Relaxed surfaces of NTiC2TaHf (P63mc)

Miller indices refer to the conventional cell with roughly a = 3.1 Å, c = 15.5 Å. A slab's termination, or an adsorbate's site, needn't be the most stable one. Unless it was free, the lattice is the bulk crystal's, which may come from another functional.

A (10-10) slab (16 C, 8 Hf, 8 N, 8 Ta and 8 Ti atoms), relaxed in r2SCAN:
48
Lattice="3.1427 0 0 0 15.4299 0 0 0 28.6083" pbc="T T F"
Ta 0 11.399 7.812
C 1.571 10.05 8.446
C 1.571 12.833 8.354
Hf 0 14.049 9.365
Ti 0 8.997 9.478
N 1.571 7.698 10.253
Ta 1.571 11.445 10.269
N 1.571 15.379 10.32
Hf 0 6.417 11.136
C 0 12.794 11.143
C 0 10.109 11.186
Ti 0 1.127 11.342
C 1.571 5.062 11.924
C 1.571 2.351 12.011
Ti 1.571 9.001 12.077
Hf 1.571 14.009 12.079
Ta 0 3.705 12.825
N 0 7.637 12.882
Ta 0 11.434 12.989
N 0 15.392 12.979
Hf 1.571 6.299 13.821
Ti 1.571 1.274 13.885
C 1.571 10.11 13.879
C 1.571 12.748 13.916
C 0 2.395 14.729
C 0 5.033 14.692
Ti 0 8.989 14.724
Hf 0 14.014 14.788
Ta 1.571 3.719 15.619
N 1.571 7.677 15.629
N 1.571 15.352 15.726
Ta 1.571 11.42 15.784
Ti 0 1.286 16.531
Hf 0 6.294 16.529
C 0 10.066 16.597
C 0 12.777 16.684
Ti 1.571 8.842 17.267
C 1.571 2.394 17.422
C 1.571 5.079 17.465
Hf 1.571 14.132 17.472
Ta 0 3.73 18.339
N 0 7.664 18.288
N 0 15.413 18.355
Ti 1.571 1.282 19.131
Hf 1.571 6.334 19.243
C 0 2.335 20.162
C 0 5.118 20.255
Ta 1.571 3.684 20.796

A (10-11) slab (16 C, 8 Hf, 8 N, 8 Ta and 8 Ti atoms), relaxed in r2SCAN with the first 23 atoms held:
48
Lattice="3.1427 0 0 1.5714 15.6681 0 0 0 28.6169" pbc="T T F"
Ti 1.571 0.162 11.993
N 3.143 6.607 12.209
Hf 1.571 13.034 12.421
Hf 1.571 5.121 12.868
Ta 3.143 10.302 12.861
C 3.143 1.078 13.076
C 3.143 3.707 13.54
C 1.571 8.833 13.523
N 3.143 14.205 13.549
C 1.571 11.463 13.987
Ta 1.571 2.232 14.201
Ti 3.143 7.602 14.227
Ti 1.571 15.358 14.674
N 1.571 6.134 14.889
Hf 3.143 12.561 15.101
Hf 3.143 4.648 15.548
Ta 1.571 9.829 15.541
C 1.571 0.605 15.756
C 1.571 3.235 16.22
C 3.143 8.361 16.203
N 1.571 13.732 16.229
C 3.143 10.99 16.667
Ta 3.143 1.759 16.881
Ta 3.143 11.133 7.785
C 1.571 9.693 8.183
C 1.571 12.465 8.551
Ti 3.143 8.471 9.029
N 1.571 7.053 9.584
Hf 3.143 13.512 9.749
Ta 1.571 10.782 10.203
Hf 3.143 5.663 10.265
C 1.571 4.112 10.81
C 3.143 9.293 10.878
N 1.571 14.685 10.903
C 3.143 11.972 11.286
Ta 3.143 2.823 11.609
Ti 1.571 8.054 11.595
Ti 1.571 7.036 16.693
Ti 3.143 14.868 17.314
N 3.143 5.69 17.514
Hf 1.571 12.199 17.753
Hf 1.571 4.176 18.211
C 3.143 0.164 18.385
N 3.143 13.258 18.815
C 3.143 2.835 19.036
Ta 1.571 1.298 19.432
Ti 1.571 14.516 19.961
C 3.143 15.474 20.77

A (20-21) slab (32 C, 16 Hf, 16 N, 16 Ta and 16 Ti atoms), relaxed in r2SCAN with the first 54 atoms held:
96
Lattice="3.1427 0 0 1.5714 30.9797 0 0 0 29.5684" pbc="T T F"
Ti 1.571 8.567 11.806
N 1.571 30.456 11.915
Hf 3.143 21.347 12.022
Ta 3.143 3.214 12.244
Hf 1.571 13.582 12.248
C 3.143 25.102 12.353
N 3.143 7.162 12.593
C 1.571 17.338 12.579
C 3.143 27.762 12.588
C 1.571 19.997 12.814
Ti 1.571 0.722 12.935
Ta 3.143 10.899 12.922
Ti 1.571 23.937 13.161
N 3.143 14.847 13.27
Hf 1.571 5.738 13.378
Ta 3.143 18.584 13.6
Hf 1.571 28.953 13.604
C 1.571 9.493 13.709
C 3.143 1.728 13.935
C 1.571 12.152 13.944
N 3.143 22.532 13.948
C 3.143 4.388 14.17
Ti 1.571 16.092 14.291
Ta 3.143 26.269 14.278
Ti 3.143 8.328 14.517
N 3.143 30.217 14.626
Hf 1.571 21.108 14.733
Ta 1.571 2.975 14.956
Hf 3.143 13.343 14.959
C 1.571 24.863 15.065
N 1.571 6.922 15.304
C 3.143 17.098 15.291
C 1.571 27.523 15.299
C 3.143 19.758 15.525
Ti 3.143 0.483 15.647
Ta 1.571 10.66 15.633
Ti 3.143 23.698 15.873
N 1.571 14.608 15.982
Hf 3.143 5.499 16.089
Ta 1.571 18.345 16.311
Hf 3.143 28.714 16.315
C 3.143 9.254 16.42
C 1.571 1.489 16.646
C 3.143 11.913 16.655
N 1.571 22.293 16.659
C 1.571 4.149 16.881
Ti 3.143 15.853 17.002
Ta 1.571 26.03 16.989
Ti 1.571 8.088 17.228
N 1.571 29.978 17.337
Hf 3.143 20.869 17.445
Ta 3.143 2.736 17.667
Hf 1.571 13.104 17.67
C 3.143 24.624 17.776
Ta 3.143 11.305 7.789
C 1.571 9.899 8.307
C 1.571 12.699 8.443
Ta 3.143 26.654 9.133
Ti 3.143 8.751 9.247
Hf 3.143 13.838 9.552
C 1.571 25.249 9.646
C 1.571 28.041 9.794
N 1.571 7.377 9.942
Ta 1.571 11.155 10.227
N 1.571 15.101 10.624
Ti 3.143 24.104 10.585
Hf 3.143 6.031 10.735
Hf 3.143 29.181 10.904
C 3.143 9.736 11.021
C 3.143 12.435 11.209
N 1.571 22.719 11.258
C 1.571 4.512 11.392
Ta 1.571 26.508 11.575
Ti 3.143 16.194 11.764
N 3.143 6.745 18.032
C 1.571 16.862 17.981
C 3.143 27.303 18.044
Ti 1.571 0.229 18.321
C 1.571 19.555 18.266
Ti 1.571 23.357 18.379
N 3.143 14.329 18.66
Hf 1.571 5.261 18.795
Ta 3.143 18.121 19.009
Hf 1.571 28.593 18.996
C 3.143 1.277 19.304
N 3.143 22.077 19.309
Ti 1.571 15.579 19.562
C 3.143 3.994 19.726
N 3.143 29.745 19.966
Hf 1.571 20.648 20.144
Ta 1.571 2.5 20.252
C 3.143 16.549 20.684
Ti 3.143 0.108 20.991
C 3.143 19.331 21.033
Ta 1.571 17.844 21.435
C 1.571 1.138 21.718

A (10-14) slab (20 C, 10 Hf, 10 N, 10 Ta and 10 Ti atoms), relaxed in r2SCAN with the first 16 atoms held:
60
Lattice="3.1427 0 0 0 18.8839 0 0 0 25.372" pbc="T T F"
C 0 13.502 11.15
Hf 1.571 8.853 11.2
C 1.571 6.765 11.948
Ti 0 11.566 12.004
C 0 3.014 12.632
Ti 1.571 1.601 12.745
Ta 1.571 4.625 12.659
N 0 9.432 12.72
Ta 1.571 14.067 12.659
C 0 15.684 12.689
Hf 1.571 17.249 12.683
N 0 18.874 12.72
Hf 0 7.284 13.424
C 1.571 11.933 13.374
C 0 5.196 14.172
Ti 1.571 9.997 14.228
C 1.571 9.512 7.537
Ti 0 14.391 7.825
C 0 6.082 8.148
C 0 18.73 8.178
Hf 1.571 1.53 8.303
N 0 3.077 8.265
Ta 1.571 7.693 8.306
Ta 1.571 17.242 8.329
Ti 1.571 4.655 8.374
N 0 12.606 8.406
Hf 0 10.392 8.652
C 1.571 15.014 8.922
C 0 8.295 9.729
Ti 1.571 12.954 9.797
N 1.571 1.557 10.409
C 1.571 4.559 10.418
Ta 0 15.623 10.44
Ti 0 3.165 10.509
Ta 0 6.149 10.486
N 1.571 10.989 10.473
C 1.571 17.251 10.453
Hf 0 18.822 10.506
Ti 0 0.034 14.858
C 1.571 1.49 14.854
Ta 0 3.095 14.906
N 1.571 7.869 14.92
Ta 0 12.53 14.867
Hf 0 15.653 14.897
N 1.571 17.315 14.94
C 1.571 14.115 14.962
C 0 10.397 15.599
Hf 1.571 5.832 15.683
C 1.571 3.667 16.47
Ti 0 8.423 16.703
Ti 1.571 17.361 16.936
Ta 1.571 1.424 16.964
Ta 1.571 10.996 17.01
N 0 6.186 17.116
Hf 1.571 14.136 17.141
N 0 15.81 17.122
C 0 18.856 17.095
C 0 12.564 17.282
C 1.571 9.123 17.709
Hf 0 4.267 17.785
